Relaxed surfaces of NbTiSn2Fe4 (P4/mmm)

Miller indices refer to the conventional cell with roughly a = 4.4 Å, c = 6.3 Å. A slab's termination, or an adsorbate's site, needn't be the most stable one. Unless it was free, the lattice is the bulk crystal's, which may come from another functional.

A (100) slab (12 Fe, 3 Nb, 6 Sn and 3 Ti atoms), relaxed in r2SCAN with the first 8 atoms held:
24
Lattice="4.3924 0 0 0 6.0854 0 0 0 25.7609" pbc="T T F"
Sn 2.196 0 11.782
Fe 0 1.521 11.782
Ti 2.196 3.043 11.782
Fe 0 4.565 11.782
Nb 0 0 13.979
Fe 2.196 1.521 13.979
Sn 0 3.043 13.979
Fe 2.196 4.565 13.979
Sn 2.196 0 7.232
Fe 0 1.546 7.341
Fe 0 4.54 7.341
Ti 2.196 3.042 7.583
Nb 0 0 9.558
Fe 2.196 1.506 9.562
Sn 0 3.043 9.633
Fe 2.196 4.58 9.562
Sn 2.196 0 16.152
Fe 0 1.531 16.193
Ti 2.196 3.043 16.195
Fe 0 4.554 16.193
Nb 0 0 18.22
Fe 2.196 1.523 18.419
Fe 2.196 4.562 18.419
Sn 0 3.043 18.508

A (103) slab (48 Fe, 12 Nb, 24 Sn and 12 Ti atoms), relaxed in r2SCAN:
96
Lattice="8.7847 0 0 0 14.5144 0 0 0 25.8294" pbc="T T F"
Sn 0.029 1.132 7.317
Sn 2.167 8.311 7.297
Fe 4.397 1.222 7.721
Fe 6.591 8.489 7.767
Fe 8.774 3.768 7.978
Fe 2.201 10.869 8.041
Nb 0.038 6.453 8.398
Nb 4.319 6.604 8.397
Ti 2.156 13.733 8.407
Ti 6.647 13.88 8.393
Fe 2.212 1.815 8.735
Fe 6.596 1.866 8.715
Fe 0.019 9.113 8.729
Fe 4.359 9.127 8.719
Sn 2.261 4.497 9.096
Sn 6.512 4.561 9.068
Sn 4.447 11.801 9.082
Sn 8.736 11.765 9.116
Fe 6.583 7.215 9.647
Fe 4.4 14.459 9.626
Fe 2.202 7.136 9.712
Fe 0 14.401 9.698
Nb 4.399 2.584 10.11
Ti 6.583 9.839 10.122
Nb 0.011 2.538 10.196
Ti 2.184 9.77 10.212
Fe 4.391 5.235 10.575
Fe 8.781 5.183 10.56
Fe 2.202 12.449 10.56
Fe 6.583 12.496 10.559
Sn 2.197 0.547 11.123
Sn 6.595 0.592 11.112
Sn 0.005 7.793 11.111
Sn 4.385 7.839 11.114
Fe 2.204 3.197 11.502
Fe 6.594 3.236 11.485
Fe 8.768 10.447 11.506
Fe 4.397 10.489 11.492
Ti 2.195 5.793 11.999
Ti 6.592 5.802 11.991
Nb 0.001 13.053 11.998
Nb 4.39 13.063 11.992
Fe 4.393 1.23 12.418
Fe 6.591 8.482 12.423
Fe 0.006 1.196 12.468
Fe 2.191 8.441 12.486
Sn 0.006 3.818 12.924
Sn 4.398 3.837 12.905
Sn 2.192 11.071 12.919
Sn 6.584 11.099 12.91
Fe 6.583 13.729 13.343
Fe 0.001 6.426 13.411
Fe 4.399 6.46 13.361
Fe 2.199 13.688 13.406
Ti 2.2 1.853 13.838
Ti 6.587 1.862 13.83
Nb 4.394 9.117 13.831
Nb 8.782 9.107 13.837
Fe 2.202 4.419 14.344
Fe 6.596 4.458 14.327
Fe 0.005 11.681 14.337
Fe 4.376 11.722 14.323
Sn 2.203 7.063 14.717
Sn 6.589 7.109 14.706
Sn 8.778 14.33 14.715
Sn 4.397 14.376 14.718
Fe 8.783 2.421 15.254
Fe 4.389 2.472 15.269
Fe 2.19 9.674 15.27
Fe 6.595 9.721 15.269
Nb 4.403 5.117 15.633
Ti 6.576 12.399 15.617
Nb 0.006 5.072 15.719
Ti 2.191 12.331 15.706
Fe 6.594 0.52 16.117
Fe 4.393 7.769 16.131
Fe 2.19 0.441 16.182
Fe 0.007 7.711 16.202
Sn 6.654 3.158 16.733
Sn 0.055 10.369 16.747
Sn 4.344 10.405 16.713
Sn 2.119 3.094 16.761
Fe 2.203 5.79 17.114
Fe 6.604 5.841 17.094
Fe 8.752 13.043 17.11
Fe 4.411 13.057 17.1
Nb 8.711 1.051 17.432
Nb 4.43 1.202 17.432
Ti 2.255 8.29 17.436
Ti 6.549 8.437 17.422
Fe 6.594 11.301 17.788
Fe 4.381 3.887 17.851
Fe 0.005 6.434 18.109
Fe 2.199 13.681 18.062
Sn 4.421 6.523 18.512
Sn 6.559 13.859 18.532

A (112) slab (20 Fe, 5 Nb, 10 Sn and 5 Ti atoms), relaxed in r2SCAN:
40
Lattice="6.2117 0 0 0 8.6959 0 0 0 23.4752" pbc="T T F"
Sn 3.106 4.18 7.18
Sn 3.106 8.545 7.227
Fe 1.497 6.354 7.31
Fe 4.714 6.354 7.31
Fe 1.515 2.019 7.395
Fe 4.696 2.019 7.395
Nb 0 4.191 7.496
Ti 0 8.608 7.526
Fe 1.565 4.213 9.517
Fe 4.647 4.213 9.517
Ti 3.106 6.367 9.526
Fe 1.561 8.566 9.519
Fe 4.651 8.566 9.519
Sn 0 2.044 9.638
Nb 3.106 2.038 9.563
Sn 0 6.379 9.59
Ti 0 4.17 11.737
Sn 3.106 4.17 11.738
Fe 1.575 6.347 11.712
Fe 4.637 6.347 11.712
Nb 0 8.518 11.738
Sn 3.106 8.518 11.738
Fe 1.575 1.992 11.763
Fe 4.637 1.992 11.763
Sn 0 6.295 13.837
Sn 0 1.961 13.886
Ti 3.106 1.972 13.949
Nb 3.106 6.301 13.912
Fe 1.565 4.127 13.958
Fe 4.647 4.127 13.958
Fe 1.561 8.469 13.957
Fe 4.651 8.469 13.957
Ti 0 8.427 15.949
Nb 0 4.148 15.979
Fe 1.515 6.32 16.08
Fe 4.696 6.32 16.08
Fe 1.498 1.985 16.166
Fe 4.714 1.985 16.166
Sn 3.106 8.491 16.249
Sn 3.106 4.159 16.295

A (101) slab (12 Fe, 3 Nb, 6 Sn and 3 Ti atoms, net moment 1.4 μB), relaxed in r2SCAN with the first 8 atoms held:
24
Lattice="4.3924 0 0 0 7.505 0 0 0 24.5747" pbc="T T F"
Sn 2.196 3.649 10.952
Sn 0 7.402 10.952
Fe 2.196 1.131 11.842
Fe 0 4.882 11.841
Nb 0 2.364 12.732
Ti 2.196 6.116 12.732
Fe 2.196 3.597 13.622
Fe 0 7.35 13.623
Sn 0 2.435 7.426
Sn 2.196 6.192 7.402
Fe 2.196 3.684 8.223
Fe 0 7.439 8.217
Nb 0 4.929 9.148
Ti 2.196 1.171 9.168
Fe 0 2.412 10.091
Fe 2.196 6.169 10.076
Sn 2.196 1.068 14.468
Sn 0 4.823 14.597
Fe 0 2.299 15.408
Fe 2.196 6.122 15.423
Ti 2.196 3.481 16.178
Nb 0 7.304 16.194
Fe 2.196 1.066 17.177
Fe 0 1.968 17.767

A (111) slab (32 Fe, 8 Nb, 16 Sn and 8 Ti atoms, net moment 0.4 μB), relaxed in r2SCAN with the first 24 atoms held:
64
Lattice="7.505 0 0 2.3637 11.3097 0 0 0 25.1543" pbc="T T F"
Fe 6.167 1.098 10.848
Fe 4.882 3.925 10.848
Fe 3.597 6.753 10.848
Fe 2.311 9.58 10.848
Sn 3.649 1.659 11.54
Nb 2.364 4.486 11.54
Sn 8.583 7.314 11.54
Nb 7.298 10.141 11.54
Fe 1.131 2.22 12.232
Fe 7.35 5.047 12.232
Fe 6.065 7.875 12.232
Fe 4.78 10.702 12.232
Ti 6.116 2.78 12.923
Sn 4.831 5.608 12.923
Ti 3.546 8.435 12.923
Sn 9.765 11.263 12.923
Fe 4.882 0.513 13.614
Fe 3.597 3.341 13.614
Fe 2.311 6.168 13.614
Fe 8.531 8.996 13.614
Nb 2.364 1.075 14.306
Sn 1.078 3.902 14.306
Nb 7.298 6.729 14.306
Sn 6.013 9.557 14.306
Sn 2.471 1.124 7.369
Sn 7.406 6.777 7.367
Ti 1.202 3.961 7.577
Ti 6.14 9.612 7.578
Fe 7.436 1.806 8.052
Fe 6.251 4.416 8.055
Fe 4.867 7.462 8.053
Fe 3.68 10.07 8.051
Sn 3.698 5.094 8.667
Sn 8.634 10.747 8.667
Nb 4.938 2.245 8.823
Nb 2.368 7.899 8.821
Fe 7.349 8.494 9.449
Fe 2.416 2.841 9.451
Fe 8.662 5.608 9.451
Fe 6.091 11.262 9.45
Ti 1.188 0.541 10.174
Sn 7.405 3.366 10.227
Ti 6.122 6.194 10.172
Sn 4.833 9.02 10.227
Fe 7.348 1.651 15.044
Fe 6.096 4.462 15.047
Fe 4.813 7.283 15.062
Fe 3.491 10.136 15.067
Sn 2.246 7.831 15.578
Ti 3.574 4.997 15.703
Ti 8.463 10.707 15.699
Sn 4.831 2.21 15.79
Fe 3.448 0.006 16.396
Fe 2.227 2.618 16.384
Fe 8.491 5.597 16.512
Fe 7.265 8.354 16.492
Nb 7.379 3.343 16.959
Nb 4.754 8.99 17.004
Sn 0.968 0.475 17.308
Sn 5.982 6.107 17.272
Fe 3.416 6.781 17.659
Fe 2.19 9.392 17.657
Fe 2.587 4.46 17.991
Fe 7.41 10.301 18.002

A (211) slab (48 Fe, 12 Nb, 24 Sn and 12 Ti atoms), relaxed in r2SCAN:
96
Lattice="8.6959 0 0 -4.6158 14.4449 0 0 0 25.9961" pbc="T T F"
Sn -2.401 12.34 7.327
Sn 1.955 12.365 7.36
Fe -0.082 5.162 7.717
Fe 4.304 5.158 7.714
Fe 2.193 0.5 7.948
Fe 6.507 0.524 7.989
Nb 6.514 3.302 8.447
Nb -0.202 10.571 8.429
Ti 2.148 3.295 8.492
Ti 4.142 10.57 8.462
Fe 6.355 5.866 8.748
Fe -0.231 13.139 8.719
Fe 4.121 13.122 8.711
Fe 1.989 5.864 8.76
Sn 0.021 1.361 9.141
Sn 1.999 8.519 9.13
Sn 4.35 1.384 9.189
Sn -2.321 8.527 9.164
Fe 1.979 11.147 9.729
Fe -2.361 11.154 9.727
Fe -0.014 3.94 9.762
Fe 4.352 3.962 9.758
Nb 4.219 6.611 10.139
Ti -0.115 6.602 10.169
Nb -2.398 13.807 10.221
Ti 1.966 13.812 10.234
Fe 2.181 2 10.644
Fe 6.547 2.016 10.638
Fe 4.185 9.242 10.608
Fe -0.152 9.254 10.624
Sn -0.181 11.866 11.146
Sn 2.148 4.623 11.178
Sn 6.488 4.633 11.166
Sn 4.162 11.863 11.152
Fe 2.063 7.27 11.545
Fe 0.061 0.057 11.568
Fe 4.408 0.056 11.581
Fe -2.284 7.271 11.554
Nb 0.009 2.656 12.082
Ti 4.356 2.664 12.079
Ti -2.316 9.885 12.069
Nb 2.031 9.882 12.066
Fe -0.042 5.32 12.505
Fe 4.309 5.338 12.491
Fe -2.349 12.523 12.533
Fe 1.996 12.524 12.538
Sn 2.236 0.702 13.022
Sn 6.584 0.708 13.014
Sn -0.105 7.936 12.98
Sn 4.243 7.941 12.972
Fe 2.169 3.305 13.503
Fe 6.52 3.323 13.488
Fe -0.133 10.564 13.457
Fe 4.212 10.565 13.461
Ti 2.122 5.979 13.915
Nb 6.469 5.987 13.912
Nb -0.168 13.206 13.928
Ti 4.178 13.203 13.926
Fe 0.067 1.372 14.441
Fe 4.415 1.373 14.449
Fe -2.278 8.587 14.426
Fe 2.071 8.587 14.413
Sn -0.01 4.01 14.828
Sn 4.33 4.02 14.816
Sn -2.299 11.225 14.843
Sn 2.044 11.222 14.848
Fe -0.069 6.627 15.356
Fe 4.297 6.643 15.35
Fe -2.322 13.846 15.386
Fe 2.014 13.834 15.37
Ti 6.593 2.041 15.826
Ti -0.104 9.276 15.76
Nb 4.261 9.281 15.774
Nb 2.26 2.032 15.855
Fe 2.126 4.682 16.236
Fe 6.492 4.704 16.232
Fe -0.116 11.941 16.266
Fe 4.223 11.934 16.268
Sn 0.104 0.116 16.83
Sn 2.128 7.259 16.805
Sn 4.48 0.124 16.864
Sn -2.238 7.282 16.853
Fe 0.122 2.777 17.245
Fe 4.49 2.78 17.233
Fe 2.094 9.949 17.275
Fe -2.258 9.966 17.284
Nb -0.036 5.341 17.546
Ti 4.331 5.348 17.501
Ti -2.279 12.518 17.533
Nb 2.064 12.517 17.565
Fe -0.028 8.119 18.005
Fe 4.285 8.142 18.046
Fe 2.174 3.485 18.278
Fe 6.56 3.48 18.276
Sn -0.092 10.723 18.635
Sn 4.264 10.748 18.667

A (210) slab (48 Fe, 12 Nb, 24 Sn and 12 Ti atoms, net moment 0.1 μB), relaxed in r2SCAN with the first 32 atoms held:
96
Lattice="9.8216 0 0 0 12.1708 0 0 0 25.5838" pbc="T T F"
Sn 8.839 0 11.319
Fe 3.929 1.521 11.319
Ti 8.839 3.043 11.319
Fe 3.929 4.565 11.319
Sn 8.839 6.085 11.319
Fe 3.929 7.606 11.319
Ti 8.839 9.128 11.319
Fe 3.929 10.65 11.319
Nb 1.964 0 12.301
Fe 6.875 1.521 12.301
Sn 1.964 3.043 12.301
Fe 6.875 4.565 12.301
Nb 1.964 6.085 12.301
Fe 6.875 7.606 12.301
Sn 1.964 9.128 12.301
Fe 6.875 10.65 12.301
Sn 4.911 0 13.283
Fe 0 1.521 13.283
Ti 4.911 3.043 13.283
Fe 0 4.565 13.283
Sn 4.911 6.085 13.283
Fe 0 7.606 13.283
Ti 4.911 9.128 13.283
Fe 0 10.65 13.283
Nb 7.857 0 14.265
Fe 2.946 1.521 14.265
Sn 7.857 3.043 14.265
Fe 2.946 4.565 14.265
Nb 7.857 6.085 14.265
Fe 2.946 7.606 14.265
Sn 7.857 9.128 14.265
Fe 2.946 10.65 14.265
Fe 4.036 3.185 6.878
Fe 4.034 8.986 6.877
Sn 6.957 0.003 7.293
Sn 6.908 6.086 7.26
Fe 2.059 1.465 7.436
Fe 2.059 10.704 7.437
Ti 6.864 3.047 7.576
Ti 6.862 9.13 7.579
Fe 4.943 1.459 8.279
Sn 0.031 3.054 8.26
Sn 0.03 9.116 8.259
Fe 4.944 10.712 8.279
Nb 0.022 -0.001 8.431
Fe 4.976 4.62 8.37
Fe 4.974 7.548 8.37
Nb 9.72 6.086 8.454
Sn 2.909 6.085 9.238
Fe 7.847 1.558 9.338
Ti 2.927 3.056 9.339
Fe 7.865 4.564 9.336
Fe 7.865 7.607 9.336
Ti 2.925 9.115 9.338
Fe 7.846 10.613 9.337
Sn 2.988 0 9.408
Nb 5.909 0 10.35
Fe 0.965 1.519 10.298
Fe 0.951 4.584 10.288
Fe 0.952 7.588 10.287
Fe 0.964 10.65 10.296
Sn 5.882 3.036 10.379
Nb 5.904 6.086 10.395
Sn 5.882 9.135 10.379
Sn 1 0.007 15.216
Ti 0.968 3.043 15.214
Sn 1 6.078 15.214
Ti 0.962 9.127 15.168
Fe 5.921 1.511 15.301
Fe 5.921 4.574 15.303
Fe 5.929 7.602 15.318
Fe 5.93 10.656 15.317
Sn 3.895 3.042 16.133
Fe 8.857 1.482 16.241
Fe 8.855 4.604 16.241
Fe 8.838 7.59 16.246
Fe 8.838 10.666 16.247
Nb 3.963 6.103 16.266
Sn 3.974 9.129 16.289
Nb 3.962 12.153 16.265
Ti 6.883 3.044 17.134
Ti 6.991 9.127 17.103
Fe 1.906 7.688 17.217
Fe 1.908 10.571 17.218
Fe 1.93 1.609 17.292
Fe 1.929 4.477 17.293
Sn 6.846 6.092 17.375
Sn 6.846 12.165 17.373
Nb 0.016 6.097 18.037
Nb 0.017 12.158 18.039
Fe 4.82 1.626 18.16
Fe 4.823 4.457 18.159
Sn 9.736 3.042 18.28
Sn 9.764 9.128 18.31
Fe 2.807 6.2 18.705
Fe 2.801 12.058 18.711

A (201) slab (24 Fe, 6 Nb, 12 Sn and 6 Ti atoms, net moment 0.5 μB), relaxed in r2SCAN with the first 20 atoms held:
48
Lattice="4.3924 0 0 0 12.9392 0 0 0 27.6908" pbc="T T F"
Nb 0 4.233 11.522
Sn 2.196 10.703 11.522
Fe 2.196 5.663 12.038
Fe 0 12.133 12.038
Ti 2.196 0.625 12.554
Sn 0 7.095 12.554
Fe 0 2.057 13.071
Fe 2.196 8.527 13.071
Sn 2.196 3.488 13.587
Nb 0 9.957 13.587
Fe 0 4.918 14.103
Fe 2.196 11.387 14.103
Ti 2.196 6.35 14.62
Sn 0 12.819 14.62
Fe 2.196 1.312 15.137
Fe 0 7.781 15.137
Nb 0 2.742 15.653
Sn 2.196 9.212 15.653
Fe 2.196 4.172 16.169
Fe 0 10.642 16.169
Sn 2.196 12.28 7.416
Fe 0 0.814 7.867
Sn 0 8.584 8.469
Ti 2.196 2.103 8.647
Fe 0 3.549 8.923
Fe 2.196 10.044 8.859
Sn 2.196 5.01 9.334
Nb 0 11.483 9.419
Fe 0 6.373 9.906
Fe 2.196 12.896 10.015
Sn 0 1.362 10.544
Ti 2.196 7.84 10.463
Fe 2.196 2.81 11.013
Fe 0 9.29 11.021
Ti 2.196 12.04 16.689
Sn 0 5.635 16.78
Fe 0 0.524 17.207
Fe 2.196 7.091 17.209
Nb 0 8.479 17.606
Sn 2.196 1.95 17.666
Fe 0 3.409 18.233
Fe 2.196 9.865 18.303
Ti 2.196 4.748 18.667
Sn 0 11.231 18.882
Fe 2.196 12.709 19.278
Nb 0 1.21 19.64
Fe 2.196 2.689 20.258
Fe 0 3.691 20.611

A (113) slab (28 Fe, 7 Nb, 14 Sn and 7 Ti atoms, net moment 2.5 μB), relaxed in r2SCAN with the first 20 atoms held:
56
Lattice="6.2117 0 0 3.1059 11.1288 0 0 0 26.2445" pbc="T T F"
Fe 4.659 8.06 11.211
Fe 7.765 8.06 11.211
Ti 3.106 10.192 11.636
Sn 6.212 10.192 11.636
Fe 1.553 1.196 12.061
Fe 4.659 1.196 12.061
Sn 3.106 3.328 12.485
Nb 6.212 3.328 12.485
Fe 1.553 5.459 12.909
Fe 4.659 5.459 12.909
Sn 3.106 7.592 13.334
Ti 6.212 7.592 13.334
Fe 4.659 9.724 13.759
Fe 7.765 9.724 13.759
Nb 3.106 0.727 14.183
Sn 6.212 0.727 14.183
Fe 1.553 2.859 14.607
Fe 4.659 2.859 14.607
Ti 3.106 4.991 15.033
Sn 6.212 4.991 15.033
Sn 6.212 10.982 7.271
Nb 3.106 11.045 7.511
Fe 1.489 1.962 7.775
Fe 4.722 1.962 7.775
Sn 3.106 4.182 8.06
Ti 6.212 4.19 8.356
Fe 4.725 6.316 8.613
Fe 7.698 6.316 8.613
Sn 3.106 8.446 8.978
Nb 6.212 8.497 9.129
Fe 4.63 10.642 9.486
Fe 7.794 10.642 9.486
Ti 3.106 1.641 9.931
Sn 6.212 1.644 10.002
Fe 1.56 3.805 10.312
Fe 4.652 3.805 10.312
Nb 3.106 5.924 10.776
Sn 6.212 5.927 10.826
Fe 4.642 7.094 15.528
Fe 7.781 7.094 15.528
Sn 6.212 9.242 15.834
Nb 3.106 9.25 15.906
Fe 1.577 0.241 16.351
Fe 4.635 0.241 16.351
Ti 6.212 2.392 16.622
Sn 3.106 2.457 16.748
Fe 1.445 4.51 17.322
Fe 4.766 4.51 17.322
Nb 6.212 6.738 17.541
Sn 3.106 6.66 17.813
Fe 4.705 8.901 18.061
Fe 7.718 8.901 18.061
Ti 6.212 11.034 18.317
Sn 3.106 11.067 18.608
Fe 1.254 2.426 18.752
Fe 4.958 2.426 18.752
